Relaxed crystal structures

Ti2Sn3 (Cmce), relaxed in r2SCAN:
{"group": "Cmce", "cell": {"a": 5.966, "b": 19.99, "c": 7.022}, "sites": [["Ti", "8e", 0.25, 0.1631, 0.25], ["Ti", "8f", 0, 0.0807, 0.5472], ["Sn", "8e", 0.25, 0.0202, 0.25], ["Sn", "8f", 0, 0.1213, 0.9263], ["Sn", "8f", 0, 0.2244, 0.5713]]}

TiSi (Pnma), relaxed in r2SCAN:
{"group": "Pnma", "cell": {"a": 6.508, "b": 3.631, "c": 4.99}, "sites": [["Ti", "4c", 0.1759, 0.25, 0.1284], ["Si", "4c", 0.044, 0.25, 0.6448]]}

TiSi2 (Fddd), relaxed in r2SCAN:
{"group": "Fddd", "origin": 2, "cell": {"a": 4.777, "b": 8.229, "c": 8.523}, "sites": [["Ti", "8a", 0.125, 0.125, 0.125], ["Si", "16f", 0.125, 0.4624, 0.125]]}

Ti6Ge5 (Ibam), relaxed in r2SCAN:
{"group": "Ibam", "cell": {"a": 7.933, "b": 16.88, "c": 5.21}, "sites": [["Ti", "8g", 0, 0.3086, 0.25], ["Ti", "8j", 0.1132, 0.142, 0], ["Ti", "8j", 0.242, 0.4372, 0], ["Ge", "4a", 0, 0, 0.25], ["Ge", "8j", 0.0974, 0.5678, 0], ["Ge", "8j", 0.2005, 0.7892, 0]]}

Ti3Ge (I-4), relaxed in r2SCAN:
{"group": "I-4", "cell": {"a": 10.205, "c": 5.143}, "sites": [["Ti", "8g", 0.0281, 0.1449, 0.2312], ["Ti", "8g", 0.0833, 0.6073, 0.0357], ["Ti", "8g", 0.1843, 0.7172, 0.4933], ["Ge", "8g", 0.037, 0.2081, 0.7262]]}

Ti3Pb (P63/mmc), relaxed in r2SCAN:
{"group": "P6_3/mmc", "cell": {"a": 6.028, "c": 4.833}, "sites": [["Ti", "6h", 0.8412, 0.6824, 0.25], ["Pb", "2c", "1/3", "2/3", 0.25]]}

Ti3Sn (Cmcm), relaxed in r2SCAN:
{"group": "Cmcm", "cell": {"a": 5.736, "b": 10.629, "c": 4.739}, "sites": [["Ti", "4c", 0, 0.1826, 0.25], ["Ti", "8g", 0.2365, 0.9283, 0.25], ["Sn", "4c", 0, 0.6667, 0.25]]}
